Relaxed point defects in Mg2GeSe4 (Pnma)

Each is one defect in a periodic cell, named by the atoms that it adds and removes. Nearby atoms may have rearranged, and its site needn't be the most stable one. Unless it was free, the lattice is the bulk crystal's, which may come from another functional.

One Se vacancy (Ge8Mg16Se31, charge +2), loosely relaxed in r2SCAN:
55
Lattice="0 7.8565 -6.341 0 7.8565 6.341 13.5017 0 0" pbc="T T T"
Mg 13.479 7.867 -6.26
Se 2.277 7.704 -4.754
Se 5.812 5.908 -4.738
Se 12.553 5.877 -4.696
Se 9.036 7.745 -4.745
Se 5.435 9.852 -4.566
Ge 1.219 5.837 -3.724
Mg 6.777 3.933 -3.152
Mg 10.336 5.918 -3.181
Mg 6.819 7.9 -3.199
Mg 3.206 9.519 -3.046
Ge 12.297 9.853 -2.625
Se 7.999 5.902 -1.766
Se 0.979 9.882 -1.656
Se 7.701 1.959 -1.552
Se 4.457 3.803 -1.577
Se 11.116 3.764 -1.646
Se 4.602 7.941 -1.576
Se 11.251 7.982 -1.598
Se 7.744 9.852 -1.578
Se 4.44 11.632 -1.628
Se 11.228 11.679 -1.549
Se 1.284 13.676 -1.413
Se 1.314 5.843 -1.34
Ge 5.547 1.937 -0.559
Ge 5.61 9.861 -0.553
Mg 13.288 3.956 -0.253
Mg 3.838 5.944 -0.181
Mg 0.02 7.869 -0.134
Mg 9.86 1.938 0.029
Mg 9.875 9.809 0.022
Mg 3.737 13.759 0.006
Mg 13.415 11.743 0.061
Ge 7.947 5.885 0.566
Ge 7.952 13.74 0.566
Se 12.3 2.033 1.374
Se 12.266 9.737 1.386
Se 2.328 7.684 1.532
Se 2.267 11.883 1.5
Se 9.015 4.034 1.606
Se 5.773 5.888 1.586
Se 12.538 5.855 1.595
Se 9.019 7.731 1.616
Se 9.027 11.897 1.602
Se 5.514 9.834 1.774
Ge 0.91 6.403 2.79
Mg 6.746 3.924 3.168
Mg 10.275 5.864 3.229
Mg 6.751 7.871 3.174
Mg 3.161 9.881 3.165
Ge 12.276 9.771 3.723
Se 7.939 5.895 4.575
Se 4.447 7.972 4.724
Se 0.951 9.803 4.725
Se 11.257 7.918 4.794

One Se vacancy (Ge8Mg16Se31, charge -2), loosely relaxed in r2SCAN:
55
Lattice="0 7.8565 -6.341 0 7.8565 6.341 13.5017 0 0" pbc="T T T"
Mg 13.496 7.864 -6.292
Se 5.764 5.979 -4.787
Se 12.502 5.893 -4.669
Se 2.24 7.785 -4.7
Se 8.995 7.778 -4.701
Ge 1.208 5.866 -3.726
Mg 2.951 9.878 -3.162
Mg 6.752 3.904 -3.123
Mg 10.418 5.885 -3.091
Mg 6.843 7.736 -3.056
Ge 12.28 9.837 -2.603
Se 4.523 8.028 -1.803
Se 4.55 3.823 -1.73
Se 8.05 5.849 -1.723
Se 7.703 9.854 -1.671
Se 4.486 11.68 -1.728
Se 7.673 1.979 -1.565
Se 11.188 11.682 -1.568
Se 11.249 3.791 -1.541
Se 11.223 7.985 -1.534
Se 0.911 9.831 -1.546
Se 1.213 5.882 -1.396
Se 1.134 13.806 -1.202
Ge 5.536 9.831 -0.642
Ge 5.48 2.039 -0.232
Mg 9.816 1.964 -0.098
Mg 3.561 5.735 -0.102
Mg 3.474 13.879 -0.087
Mg 0.074 3.872 0.04
Mg 9.879 9.824 -0.004
Mg 0.015 11.844 0.04
Mg 0.033 7.837 0.093
Ge 7.915 5.895 0.618
Ge 7.924 13.788 0.592
Se 2.497 3.56 1.183
Se 2.373 7.844 1.341
Se 12.193 1.96 1.4
Se 12.223 9.832 1.392
Se 12.548 5.847 1.501
Se 8.947 4.017 1.633
Se 5.748 5.878 1.57
Se 8.967 7.762 1.627
Se 2.294 11.885 1.576
Se 8.996 11.926 1.607
Se 5.542 9.865 1.685
Ge 1.416 5.739 2.583
Mg 10.498 5.89 3.096
Mg 3.158 9.739 3.124
Mg 6.809 4.118 3.318
Mg 6.678 7.929 3.257
Ge 12.309 9.793 3.734
Se 8.07 5.994 4.598
Se 4.465 8.013 4.737
Se 0.954 9.805 4.716
Se 11.212 7.951 4.769

One Se vacancy (Ge8Mg16Se31, charge +1, atomic moments summing to 0.6 μB), loosely relaxed in r2SCAN:
55
Lattice="0 7.8565 -6.341 0 7.8565 6.341 13.5017 0 0" pbc="T T T"
Se 9.045 7.74 -4.752
Se 12.558 5.846 -4.676
Se 2.296 7.693 -4.702
Se 5.427 9.859 -4.56
Ge 1.224 5.811 -3.704
Mg 6.762 3.957 -3.152
Mg 10.352 5.905 -3.168
Mg 6.812 7.897 -3.225
Mg 3.205 9.523 -3.003
Ge 12.308 9.827 -2.637
Se 7.999 5.908 -1.771
Se 7.693 1.972 -1.551
Se 11.132 3.739 -1.633
Se 4.444 3.815 -1.572
Se 4.633 7.927 -1.568
Se 11.252 7.968 -1.595
Se 0.971 9.831 -1.639
Se 7.757 9.85 -1.599
Se 4.453 11.615 -1.618
Se 11.233 11.663 -1.584
Se 1.323 13.614 -1.433
Se 1.291 5.804 -1.328
Ge 5.532 1.957 -0.56
Ge 5.634 9.852 -0.548
Mg 13.264 3.944 -0.151
Mg 3.748 5.995 -0.111
Mg 0.015 7.817 -0.08
Mg 9.878 1.928 0.02
Mg 9.896 9.807 0.004
Mg 13.459 11.777 0.007
Mg 3.652 13.775 -0.013
Mg 0.073 15.595 0.025
Ge 7.931 5.888 0.564
Ge 7.956 13.739 0.551
Se 12.318 1.936 1.358
Se 12.276 9.763 1.383
Se 2.315 7.728 1.507
Se 2.285 11.876 1.512
Se 8.992 4.02 1.589
Se 12.539 5.825 1.558
Se 5.761 5.895 1.589
Se 8.999 7.743 1.603
Se 9.031 11.898 1.594
Se 5.803 13.771 1.563
Se 5.552 9.845 1.781
Ge 0.614 6.937 2.995
Mg 10.354 5.858 3.108
Mg 3.157 9.818 3.079
Mg 6.744 3.938 3.175
Mg 6.758 7.865 3.186
Ge 12.301 9.755 3.722
Se 7.991 5.896 4.56
Se 4.455 7.982 4.721
Se 0.972 9.795 4.734
Se 11.282 7.884 4.769

One Mg vacancy (Ge8Mg15Se32, charge -2), relaxed in r2SCAN:
55
Lattice="0 7.8565 -6.341 0 7.8565 6.341 13.5017 0 0" pbc="T T T"
Mg 0.059 7.843 -6.304
Se 2.285 7.671 -4.786
Se 5.785 5.9 -4.748
Se 9.006 7.751 -4.725
Se 5.417 9.822 -4.574
Ge 1.2 5.867 -3.796
Mg 6.739 3.927 -3.166
Mg 10.385 5.892 -3.165
Mg 6.673 7.892 -3.162
Mg 6.673 11.75 -3.164
Ge 12.35 9.821 -2.576
Se 8.004 5.899 -1.765
Se 0.984 9.82 -1.655
Se 0.982 1.965 -1.583
Se 7.753 1.964 -1.586
Se 4.516 3.815 -1.595
Se 11.247 3.814 -1.555
Se 4.51 7.91 -1.561
Se 11.213 7.969 -1.574
Se 7.685 9.82 -1.57
Se 4.514 11.734 -1.558
Se 11.211 11.671 -1.572
Se 1.226 5.871 -1.444
Se 1.228 13.768 -1.444
Ge 5.479 9.821 -0.595
Ge 5.599 1.964 -0.525
Mg 0.037 7.902 -0.064
Mg 0.039 11.739 -0.064
Mg 9.897 1.963 0.019
Mg 0.059 3.941 0.037
Mg 3.593 5.922 -0.007
Mg 9.856 9.82 -0.012
Mg 3.595 13.723 -0.006
Ge 7.93 5.891 0.572
Ge 7.93 13.756 0.573
Se 12.261 1.965 1.408
Se 12.238 9.821 1.406
Se 9 4.037 1.612
Se 2.29 4.114 1.552
Se 5.785 5.887 1.593
Se 12.517 5.933 1.565
Se 9.021 7.741 1.609
Se 2.249 7.818 1.556
Se 2.255 11.824 1.554
Se 9.016 11.902 1.606
Se 12.517 13.706 1.564
Se 5.527 9.821 1.771
Ge 1.2 5.915 2.544
Mg 10.384 5.891 3.177
Mg 6.739 7.859 3.176
Mg 3.174 9.821 3.171
Ge 12.329 9.821 3.745
Se 8.005 5.891 4.576
Se 4.512 7.971 4.743
Se 11.252 7.969 4.784

One Mg vacancy (Ge8Mg15Se32, charge -1, atomic moments summing to 0.6 μB), relaxed in r2SCAN:
55
Lattice="0 7.8565 -6.341 0 7.8565 6.341 13.5017 0 0" pbc="T T T"
Mg 0.012 7.846 -6.305
Se 2.293 7.648 -4.771
Se 9.001 7.75 -4.735
Se 5.383 9.824 -4.587
Ge 1.205 5.83 -3.771
Mg 6.748 3.925 -3.165
Mg 10.377 5.898 -3.158
Mg 6.687 7.896 -3.201
Mg 6.682 11.75 -3.196
Ge 12.346 9.822 -2.582
Se 7.992 5.908 -1.774
Se 0.997 9.823 -1.68
Se 0.976 1.964 -1.567
Se 4.511 3.82 -1.599
Se 11.239 3.815 -1.558
Se 4.53 7.902 -1.578
Se 11.224 7.973 -1.565
Se 7.68 9.822 -1.585
Se 4.516 11.73 -1.582
Se 11.22 11.669 -1.564
Se 1.242 5.87 -1.413
Se 1.244 13.768 -1.412
Ge 5.494 9.824 -0.597
Ge 5.595 1.965 -0.538
Mg 0.03 7.907 -0.055
Mg 0.031 11.731 -0.055
Mg 9.888 1.964 0.018
Mg 0.01 3.938 0.036
Mg 3.62 5.928 -0.005
Mg 9.858 9.82 -0.005
Mg 3.625 13.711 -0.006
Ge 7.935 5.898 0.562
Ge 7.936 13.748 0.562
Se 12.25 1.964 1.408
Se 12.244 9.821 1.408
Se 8.992 4.036 1.605
Se 2.289 4.137 1.563
Se 5.788 5.903 1.586
Se 12.529 5.936 1.586
Se 9.026 7.739 1.608
Se 2.25 7.831 1.555
Se 2.257 11.81 1.552
Se 9.023 11.904 1.605
Se 5.791 13.744 1.586
Se 12.531 13.703 1.585
Se 5.518 9.821 1.76
Ge 1.203 5.952 2.57
Mg 10.375 5.885 3.183
Mg 6.747 7.862 3.177
Mg 3.174 9.822 3.189
Ge 12.328 9.821 3.749
Se 7.992 5.884 4.567
Se 4.505 7.969 4.743
Se 11.243 7.969 4.782
Se 7.747 9.822 4.753

One Ge vacancy (Ge7Mg16Se32, charge -4), relaxed in r2SCAN:
55
Lattice="0 7.8565 -6.341 0 7.8565 6.341 13.5017 0 0" pbc="T T T"
Se 2.215 7.783 -4.812
Se 12.517 5.889 -4.734
Se 5.798 5.957 -4.74
Se 9.021 7.718 -4.728
Se 5.557 9.817 -4.552
Ge 1.205 5.935 -3.747
Mg 10.316 5.899 -3.173
Mg 6.693 7.901 -2.902
Mg 3.394 9.814 -2.904
Mg 6.697 11.738 -2.907
Ge 12.325 9.822 -2.566
Se 7.988 5.809 -1.782
Se 4.407 7.741 -1.761
Se 7.929 9.819 -1.792
Se 4.406 11.903 -1.778
Se 7.708 1.962 -1.55
Se 11.214 3.799 -1.554
Se 0.986 9.823 -1.569
Se 4.474 3.82 -1.54
Se 11.303 7.934 -1.546
Se 11.299 11.708 -1.543
Se 1.177 5.861 -1.402
Se 1.176 13.78 -1.401
Ge 5.548 1.96 -0.523
Mg 3.676 6.008 -0.087
Mg 9.73 9.819 -0.106
Mg 3.681 13.624 -0.092
Mg 13.499 0.019 0.002
Mg 13.497 3.914 0.001
Mg 0.037 7.85 0.017
Mg 0.037 11.794 0.018
Mg 9.8 1.964 0.07
Ge 7.92 5.899 0.556
Ge 7.921 13.747 0.557
Se 12.227 1.967 1.423
Se 12.221 9.823 1.397
Se 2.216 4.009 1.52
Se 9.017 4.068 1.61
Se 5.799 5.826 1.602
Se 12.515 5.898 1.607
Se 2.267 7.725 1.586
Se 9.031 7.748 1.591
Se 5.501 9.819 1.646
Se 2.273 11.92 1.583
Se 9.027 11.895 1.588
Ge 1.202 5.85 2.595
Mg 6.598 7.996 3.03
Mg 6.597 11.643 3.031
Mg 3.419 9.819 3.091
Mg 10.314 5.883 3.168
Ge 12.319 9.822 3.739
Se 7.988 5.976 4.561
Se 0.979 9.823 4.715
Se 4.474 7.956 4.798
Se 11.219 7.987 4.785

One Ge vacancy (Ge7Mg16Se32, charge -3, atomic moments summing to 0.6 μB), relaxed in r2SCAN:
55
Lattice="0 7.8565 -6.341 0 7.8565 6.341 13.5017 0 0" pbc="T T T"
Se 5.789 5.944 -4.755
Se 2.26 7.764 -4.765
Se 12.525 5.897 -4.734
Se 9.02 7.726 -4.728
Se 5.556 9.818 -4.559
Ge 1.204 5.914 -3.741
Mg 10.324 5.887 -3.171
Mg 6.715 7.866 -2.992
Mg 6.718 11.772 -2.993
Mg 3.368 9.821 -2.929
Ge 12.327 9.822 -2.577
Se 7.987 5.803 -1.784
Se 4.483 7.805 -1.682
Se 7.787 9.818 -1.719
Se 4.485 11.842 -1.691
Se 7.697 1.963 -1.565
Se 11.231 3.804 -1.553
Se 11.267 7.952 -1.559
Se 0.981 9.822 -1.568
Se 11.262 11.687 -1.554
Se 4.464 3.822 -1.549
Se 1.195 5.873 -1.395
Se 1.193 13.766 -1.394
Ge 5.541 1.961 -0.537
Mg 3.661 5.982 -0.078
Mg 9.724 9.819 -0.099
Mg 3.663 13.657 -0.081
Mg 0.024 0.02 0.011
Mg 9.816 1.963 0.038
Mg 0.023 3.91 0.01
Mg 0.014 7.857 0.022
Mg 0.014 11.785 0.023
Ge 7.919 5.896 0.552
Ge 7.919 13.75 0.552
Se 12.245 1.966 1.416
Se 12.214 9.823 1.405
Se 2.262 4.024 1.571
Se 9.014 4.06 1.61
Se 5.789 5.841 1.587
Se 12.525 5.887 1.607
Se 2.263 7.731 1.578
Se 9.023 7.744 1.581
Se 5.469 9.82 1.635
Se 2.268 11.911 1.574
Se 9.018 11.898 1.578
Ge 1.203 5.869 2.6
Mg 6.589 8.002 3.021
Mg 6.589 11.639 3.021
Mg 3.388 9.82 3.093
Mg 10.324 5.894 3.171
Ge 12.33 9.822 3.745
Se 7.988 5.983 4.557
Se 0.994 9.822 4.72
Se 4.462 7.959 4.788
Se 11.236 7.98 4.786

One interstitial Se atom (Ge8Mg16Se33, charge -2), loosely relaxed in r2SCAN:
57
Lattice="0 7.8565 -6.341 0 7.8565 6.341 13.5017 0 0" pbc="T T T"
Mg 0.013 7.818 -6.31
Se 12.507 5.888 -4.67
Se 2.262 7.741 -4.725
Se 9.002 7.745 -4.703
Se 5.461 9.808 -4.539
Ge 1.169 5.887 -3.712
Mg 6.698 7.889 -3.173
Mg 3.101 9.864 -3.178
Mg 6.673 11.799 -3.121
Mg 10.173 5.89 -2.97
Ge 12.345 10.013 -2.668
Se 7.64 5.892 -1.805
Se 11.26 3.625 -1.705
Se 11.27 8.145 -1.708
Se 4.424 3.789 -1.581
Se 4.419 7.994 -1.582
Se 1.009 9.911 -1.613
Se 4.472 11.663 -1.559
Se 7.699 1.974 -1.517
Se 7.7 9.806 -1.519
Se 11.278 11.826 -1.522
Se 1.285 5.887 -1.377
Se 1.345 13.745 -1.314
Ge 5.541 1.979 -0.537
Ge 5.543 9.8 -0.537
Se 10.515 5.884 -0.279
Mg 0.034 3.914 -0.083
Mg 0.037 7.865 -0.082
Mg 9.937 1.972 0.047
Mg 9.941 9.804 0.044
Mg 0.012 11.818 0.029
Mg 3.621 13.748 0.031
Mg 3.717 5.892 0.087
Ge 8.224 5.89 0.55
Ge 7.934 13.748 0.591
Se 12.332 2.05 1.311
Se 12.335 9.731 1.316
Se 2.328 4.045 1.557
Se 5.884 5.893 1.576
Se 12.58 5.889 1.589
Se 2.321 7.736 1.558
Se 2.267 11.894 1.611
Se 9 11.894 1.635
Se 5.759 13.748 1.567
Se 8.887 3.893 1.808
Se 8.896 7.886 1.805
Se 5.462 9.829 1.802
Ge 1.223 5.889 2.658
Mg 10.343 5.887 3.151
Mg 6.676 7.841 3.217
Mg 3.1 9.776 3.163
Mg 6.699 11.75 3.169
Ge 12.34 9.617 3.676
Se 7.942 5.893 4.613
Se 1.005 9.727 4.726
Se 11.284 7.798 4.819
Se 4.469 7.975 4.778

One interstitial Se atom (Ge8Mg16Se33, charge -1, atomic moments summing to 0.7 μB), loosely relaxed in r2SCAN:
57
Lattice="0 7.8565 -6.341 0 7.8565 6.341 13.5017 0 0" pbc="T T T"
Mg 0 7.85 -6.272
Se 12.512 5.891 -4.672
Se 8.994 7.737 -4.725
Se 2.253 7.753 -4.705
Se 5.456 9.794 -4.564
Ge 1.173 5.894 -3.693
Mg 6.683 7.871 -3.192
Mg 3.109 9.85 -3.16
Mg 6.644 11.783 -3.143
Mg 10.223 5.923 -3.03
Ge 12.365 10.015 -2.655
Se 7.716 5.867 -1.834
Se 11.194 3.711 -1.653
Se 11.311 8.138 -1.714
Se 7.698 1.948 -1.566
Se 4.442 3.789 -1.593
Se 4.429 7.981 -1.596
Se 7.694 9.795 -1.56
Se 1.002 9.923 -1.581
Se 4.468 11.657 -1.56
Se 11.26 11.793 -1.517
Se 1.261 5.893 -1.354
Se 1.33 13.769 -1.28
Ge 5.545 1.962 -0.56
Ge 5.548 9.794 -0.552
Se 10.574 5.851 -0.203
Mg 9.875 1.952 0.04
Mg 0.065 3.94 0.007
Mg 0.062 7.877 -0.022
Mg 9.901 9.837 -0.014
Mg 3.617 13.756 0.036
Mg 3.686 5.89 0.054
Mg 0.013 11.818 0.06
Ge 8.122 5.807 0.525
Ge 7.933 13.743 0.559
Se 12.295 2.071 1.33
Se 12.283 9.76 1.36
Se 5.766 13.736 1.55
Se 2.348 4.055 1.598
Se 5.846 5.875 1.554
Se 2.338 7.755 1.581
Se 2.264 11.898 1.629
Se 9.004 11.895 1.598
Se 12.655 5.902 1.696
Se 8.956 7.792 1.677
Se 8.858 3.861 1.767
Se 5.484 9.806 1.783
Ge 1.295 5.909 2.708
Mg 6.701 11.741 3.139
Mg 10.347 5.86 3.154
Mg 6.686 7.819 3.177
Mg 3.117 9.798 3.172
Ge 12.344 9.665 3.71
Se 7.957 5.883 4.572
Se 11.243 7.88 4.821
Se 4.465 7.966 4.757
Se 0.981 9.775 4.752

One interstitial Se atom (Ge8Mg16Se33, charge -3, atomic moments summing to 0.7 μB), loosely relaxed in r2SCAN:
57
Lattice="0 7.8565 -6.341 0 7.8565 6.341 13.5017 0 0" pbc="T T T"
Se 12.508 5.889 -4.666
Se 2.28 7.734 -4.727
Se 9.015 7.752 -4.743
Se 5.454 9.8 -4.527
Ge 1.172 5.889 -3.713
Mg 6.707 7.862 -3.195
Mg 3.103 9.869 -3.181
Mg 6.696 11.8 -3.148
Mg 10.155 5.89 -2.959
Ge 12.342 10.036 -2.67
Se 7.67 5.89 -1.926
Se 11.272 3.605 -1.713
Se 11.277 8.169 -1.714
Se 4.418 3.802 -1.578
Se 4.414 7.979 -1.579
Se 1.009 9.904 -1.618
Se 4.481 11.631 -1.571
Se 7.687 1.981 -1.517
Se 7.689 9.796 -1.52
Se 11.321 11.855 -1.509
Se 1.271 5.888 -1.378
Se 1.366 13.745 -1.302
Ge 5.542 1.998 -0.527
Ge 5.545 9.779 -0.527
Se 10.503 5.884 -0.288
Mg 0.017 3.907 -0.084
Mg 0.016 7.872 -0.082
Mg 0.033 11.824 0.028
Mg 3.644 13.747 -0.016
Mg 0.034 15.668 0.029
Mg 9.914 2.02 0.078
Mg 3.715 5.892 0.139
Mg 9.917 9.76 0.075
Ge 8.203 5.893 0.572
Ge 7.943 13.747 0.576
Se 12.342 2.031 1.309
Se 12.343 9.751 1.314
Se 2.28 4.033 1.55
Se 12.548 5.89 1.543
Se 2.276 7.748 1.55
Se 5.743 13.748 1.513
Se 2.283 11.903 1.612
Se 9.013 11.886 1.597
Se 5.726 5.892 1.731
Se 5.456 9.833 1.815
Se 8.954 3.816 1.893
Se 8.962 7.967 1.893
Ge 1.188 5.89 2.659
Mg 10.329 5.889 3.14
Mg 6.708 11.774 3.146
Mg 6.699 7.839 3.191
Mg 3.103 9.77 3.16
Ge 12.338 9.592 3.674
Se 7.958 5.892 4.602
Se 1.007 9.732 4.721
Se 11.323 7.773 4.837
Se 4.477 8.005 4.769

One interstitial Mg atom (Ge8Mg17Se32, charge +2), relaxed in r2SCAN:
57
Lattice="0 7.8565 -6.341 0 7.8565 6.341 13.5017 0 0" pbc="T T T"
Se 12.51 5.898 -4.732
Se 2.315 7.746 -4.712
Se 8.997 7.767 -4.729
Se 5.482 9.818 -4.649
Ge 1.136 5.853 -3.72
Mg 10.322 5.919 -3.15
Mg 6.749 7.848 -3.162
Mg 6.75 11.788 -3.161
Mg 3.072 9.814 -2.96
Ge 12.296 9.82 -2.607
Se 7.953 5.859 -1.779
Se 11.207 3.825 -1.554
Se 4.497 7.975 -1.597
Se 11.22 7.969 -1.577
Se 7.725 9.817 -1.597
Se 4.5 11.656 -1.594
Se 11.216 11.669 -1.575
Se 4.418 3.735 -1.529
Se 0.917 9.82 -1.529
Se 1.272 5.884 -1.391
Se 1.27 13.752 -1.392
Ge 5.785 1.959 -0.628
Ge 5.597 9.815 -0.564
Mg 2.973 1.963 0.029
Mg 13.449 3.967 -0.018
Mg 3.669 5.935 0.009
Mg 13.45 7.835 -0.002
Mg 9.878 9.818 -0.011
Mg 13.45 11.804 -0.002
Mg 3.669 13.702 0.004
Mg 13.449 15.671 -0.016
Mg 9.929 1.961 0.076
Ge 7.947 5.868 0.554
Ge 7.947 13.771 0.553
Se 12.322 1.964 1.39
Se 12.249 9.82 1.417
Se 2.248 7.713 1.537
Se 2.254 11.925 1.534
Se 2.321 4.035 1.628
Se 8.993 4.013 1.61
Se 5.795 5.894 1.583
Se 12.509 5.882 1.608
Se 9.062 7.711 1.561
Se 9.057 11.926 1.559
Se 5.794 13.745 1.581
Se 5.522 9.817 1.781
Ge 1.134 5.924 2.62
Mg 3.117 9.818 3.003
Mg 6.834 7.864 3.071
Mg 6.829 11.775 3.072
Mg 10.322 5.859 3.191
Ge 12.196 9.82 3.733
Se 7.953 5.923 4.561
Se 0.967 9.819 4.68
Se 7.851 9.818 4.667
Se 4.415 8.045 4.808
Se 11.212 7.956 4.784

One interstitial Mg atom (Ge8Mg17Se32, charge +1, atomic moments summing to 0.6 μB), loosely relaxed in r2SCAN:
57
Lattice="0 7.8565 -6.341 0 7.8565 6.341 13.5017 0 0" pbc="T T T"
Se 2.283 7.837 -4.753
Se 12.493 5.88 -4.746
Se 8.996 7.761 -4.728
Se 5.537 9.818 -4.635
Ge 1.158 5.87 -3.703
Mg 10.354 5.907 -3.159
Mg 6.748 7.842 -3.162
Mg 3.061 9.817 -3.01
Ge 12.296 9.819 -2.602
Se 7.967 5.862 -1.779
Se 4.471 3.748 -1.552
Se 11.213 3.824 -1.551
Se 4.49 7.978 -1.606
Se 11.219 7.967 -1.577
Se 7.719 9.818 -1.598
Se 4.493 11.657 -1.606
Se 11.217 11.669 -1.575
Se 0.916 9.819 -1.527
Se 1.258 5.843 -1.329
Se 1.258 13.787 -1.337
Ge 5.809 1.961 -0.622
Ge 5.582 9.818 -0.571
Mg 3.006 1.965 -0.002
Mg 13.449 3.951 0.015
Mg 3.616 5.915 0.024
Mg 13.47 7.823 0.007
Mg 9.88 9.817 -0.018
Mg 13.47 11.813 0.009
Mg 3.618 13.725 0.022
Mg 13.449 15.683 0.016
Mg 9.93 1.96 0.061
Ge 7.938 5.869 0.556
Ge 7.938 13.771 0.557
Se 12.285 1.963 1.395
Se 12.23 9.819 1.388
Se 2.26 7.736 1.537
Se 2.268 11.899 1.529
Se 2.288 3.954 1.597
Se 8.993 4.019 1.61
Se 5.78 5.891 1.576
Se 12.493 5.897 1.599
Se 9.04 7.718 1.566
Se 9.037 11.919 1.563
Se 5.78 13.746 1.576
Se 5.526 9.817 1.775
Ge 1.153 5.911 2.637
Mg 3.11 9.821 3.004
Mg 6.814 7.857 3.082
Mg 6.812 11.78 3.082
Mg 6.748 3.937 3.178
Mg 10.351 5.871 3.184
Ge 12.217 9.82 3.716
Se 7.966 5.919 4.562
Se 0.966 9.815 4.702
Se 7.869 9.819 4.655
Se 4.472 8.032 4.784
Se 11.218 7.957 4.787

One interstitial Ge atom (Ge9Mg16Se32, charge +4), loosely relaxed in r2SCAN:
57
Lattice="0 7.8565 -6.341 0 7.8565 6.341 13.5017 0 0" pbc="T T T"
Se 2.234 7.749 -4.787
Se 5.731 5.882 -4.725
Se 12.497 5.962 -4.713
Se 8.917 7.769 -4.717
Se 5.479 9.833 -4.557
Ge 1.172 5.91 -3.738
Mg 10.321 6.112 -3.2
Mg 6.682 7.862 -3.157
Mg 3.122 9.702 -3.133
Mg 6.49 11.805 -2.957
Ge 12.244 9.925 -2.48
Se 7.998 5.905 -1.781
Se 7.563 2.002 -1.615
Se 4.352 3.813 -1.571
Se 11.088 3.829 -1.616
Se 4.474 7.945 -1.596
Se 7.668 9.846 -1.592
Se 0.92 9.862 -1.593
Se 11.161 8.062 -1.523
Se 4.334 11.603 -1.507
Se 11.165 11.767 -1.503
Se 1.176 5.924 -1.399
Se 1.237 13.623 -1.428
Mg 1.853 3.632 -0.688
Ge 5.531 9.803 -0.551
Ge 5.44 1.926 -0.543
Mg 9.588 1.666 -0.115
Mg 13.481 7.933 -0.086
Mg 0.077 15.546 -0.07
Mg 3.756 6.042 0.042
Mg 9.756 9.897 0.039
Mg 3.609 13.747 0.02
Mg 13.44 11.786 0.073
Ge 7.999 6.013 0.524
Ge 7.873 13.736 0.613
Ge 11.499 4.112 0.716
Se 12.215 1.989 1.436
Se 12.16 9.832 1.449
Se 9.209 4.059 1.486
Se 2.194 7.702 1.48
Se 5.904 5.811 1.589
Se 2.209 11.903 1.572
Se 2.487 4.064 1.704
Se 12.425 6.061 1.695
Se 9.058 7.771 1.659
Se 9.031 11.946 1.653
Se 5.543 9.779 1.774
Ge 1.254 5.84 2.599
Mg 3.2 9.754 2.961
Mg 6.731 11.792 3.11
Mg 6.688 7.835 3.196
Mg 10.224 6.03 3.413
Ge 12.329 9.783 3.758
Se 1.018 9.461 4.542
Se 7.88 5.892 4.611
Se 4.376 7.956 4.731
Se 11.252 7.99 4.877

One interstitial Ge atom (Ge9Mg16Se32, charge +2), relaxed in r2SCAN:
57
Lattice="0 7.8565 -6.341 0 7.8565 6.341 13.5017 0 0" pbc="T T T"
Se 12.511 5.874 -4.72
Se 2.263 7.731 -4.686
Se 9.008 7.762 -4.723
Se 5.556 9.815 -4.62
Ge 1.141 5.832 -3.701
Mg 10.331 5.92 -3.155
Mg 6.758 7.835 -3.156
Mg 6.758 11.797 -3.156
Mg 3.081 9.821 -3.023
Ge 12.306 9.821 -2.6
Se 7.958 5.849 -1.777
Se 11.199 3.826 -1.553
Se 4.486 7.977 -1.604
Se 11.226 7.968 -1.578
Se 7.719 9.816 -1.595
Se 4.49 11.659 -1.601
Se 11.223 11.671 -1.575
Se 4.45 3.742 -1.528
Se 0.932 9.821 -1.534
Se 1.258 5.851 -1.37
Se 1.262 13.789 -1.371
Ge 5.824 1.959 -0.602
Ge 5.583 9.817 -0.573
Ge 2.952 1.969 -0.08
Mg 13.434 3.96 0.018
Mg 3.643 5.946 0.024
Mg 13.46 7.833 -0.009
Mg 9.874 9.817 -0.03
Mg 13.464 11.809 -0.01
Mg 3.645 13.696 0.025
Mg 13.432 15.678 0.021
Mg 9.922 1.961 0.086
Ge 7.95 5.865 0.556
Ge 7.952 13.772 0.557
Se 12.297 1.964 1.398
Se 12.237 9.821 1.403
Se 2.247 7.734 1.541
Se 9.069 7.715 1.549
Se 2.252 11.902 1.538
Se 9.067 11.92 1.546
Se 9.003 4.018 1.615
Se 5.792 5.894 1.58
Se 12.509 5.907 1.62
Se 5.794 13.74 1.58
Se 2.262 4.047 1.652
Se 5.53 9.816 1.778
Ge 1.138 5.947 2.64
Mg 6.861 7.87 3.049
Mg 3.118 9.819 2.98
Mg 6.862 11.763 3.048
Mg 10.329 5.857 3.186
Ge 12.139 9.82 3.707
Se 7.958 5.93 4.564
Se 0.942 9.817 4.677
Se 7.873 9.816 4.661
Se 4.444 8.04 4.811
Se 11.202 7.955 4.786
